Relaxed structures from a DFT study of the reaction PH2* → PH* + H* (decomposition of an adsorbed fragment; the group's H moves to a surface C atom that is bonded to its site) at two bonded surface atoms (Si-PH2 and bare C) on otherwise H-covered 4H-SiC(11-20)

They can include metastable forms and reference structures, such as a clean host or a free molecule. Learned potentials proposed many of the starting structures, and made any amorphous part.

A slab (C40H32PSi40, net moment 1 μB), relaxed in r2SCAN+rVV10 with the first 32 atoms held:
113
Lattice="10.6518 0 0 0 10.0684 0 0 0 22.5" pbc="T T F"
H 0.185 2.021 6
H 5.511 2.021 6
H 3.736 4.538 6
H 9.062 4.538 6
H 1.59 7.055 6
H 6.916 7.055 6
H 3.365 9.572 6
H 8.691 9.572 6
H 3.172 2.25 6.335
H 8.498 2.25 6.335
H 1.397 4.767 6.335
H 6.723 4.767 6.335
H 3.929 7.284 6.335
H 9.255 7.284 6.335
H 0.379 9.801 6.335
H 5.704 9.801 6.335
Si 2.663 0 7.217
Si 7.989 0 7.217
C 2.663 1.89 7.217
C 7.989 1.89 7.217
Si 0.888 2.517 7.217
Si 6.213 2.517 7.217
C 0.888 4.407 7.217
C 6.213 4.407 7.217
Si 4.438 5.034 7.217
Si 9.764 5.034 7.217
C 4.438 6.924 7.217
C 9.764 6.924 7.217
Si 0.888 7.551 7.217
Si 6.213 7.551 7.217
C 0.888 9.441 7.217
C 6.213 9.441 7.217
Si 5.316 0.004 8.739
Si 10.643 0.004 8.739
C 0 1.895 8.743
C 5.324 1.894 8.743
Si 3.555 2.522 8.741
Si 8.881 2.521 8.738
C 8.88 4.402 8.743
Si 1.784 5.038 8.74
Si 7.11 5.039 8.734
C 1.777 6.929 8.742
C 7.103 6.929 8.741
Si 3.546 7.554 8.738
Si 8.873 7.556 8.738
C 3.546 9.436 8.745
C 8.872 9.436 8.744
C 3.555 4.402 8.753
Si 2.659 0.005 10.279
Si 7.983 0.002 10.278
C 2.666 1.898 10.28
C 7.988 1.894 10.274
Si 0.892 2.52 10.279
Si 6.215 2.518 10.279
C 0.893 4.406 10.274
C 6.213 4.405 10.264
Si 4.44 5.037 10.295
Si 9.771 5.037 10.275
C 4.436 6.929 10.275
C 9.765 6.93 10.272
Si 0.885 7.554 10.277
Si 6.21 7.553 10.275
C 0.884 9.441 10.273
C 6.209 9.438 10.273
Si 10.645 0.003 11.809
C 5.323 1.883 11.815
C 10.649 1.891 11.812
Si 3.556 2.523 11.822
Si 8.883 2.524 11.805
C 8.878 4.404 11.805
Si 1.768 5.038 11.821
Si 7.121 5.045 11.797
C 1.775 6.926 11.815
C 7.108 6.927 11.805
Si 3.543 7.559 11.805
Si 8.875 7.559 11.807
C 3.547 9.439 11.817
C 8.876 9.439 11.813
Si 5.32 10.063 11.814
C 3.541 4.406 11.852
C 6.129 4.344 13.187
Si 2.651 0.011 13.34
Si 7.99 0.012 13.34
C 2.637 1.883 13.322
C 7.985 1.885 13.318
Si 0.883 2.525 13.339
Si 6.236 2.516 13.342
C 0.836 4.386 13.312
Si 9.746 5.048 13.339
C 4.458 6.941 13.31
C 9.776 6.921 13.317
Si 6.219 7.549 13.332
Si 0.877 7.556 13.337
C 0.907 9.419 13.312
C 6.246 9.414 13.316
Si 4.454 5.073 13.387
H 3.146 2.234 14.227
H 8.493 2.255 14.216
H 1.335 4.735 14.225
H 3.963 7.339 14.204
H 9.268 7.294 14.214
H 0.394 9.768 14.218
H 5.73 9.756 14.223
H 0.197 2.048 14.576
H 5.553 2.037 14.578
H 9.032 4.585 14.564
H 6.895 7.045 14.565
H 1.57 7.086 14.574
H 3.34 9.618 14.58
H 8.678 9.617 14.579
P 3.614 4.686 15.475
H 4.313 3.475 15.723
H 4.658 5.49 16.011
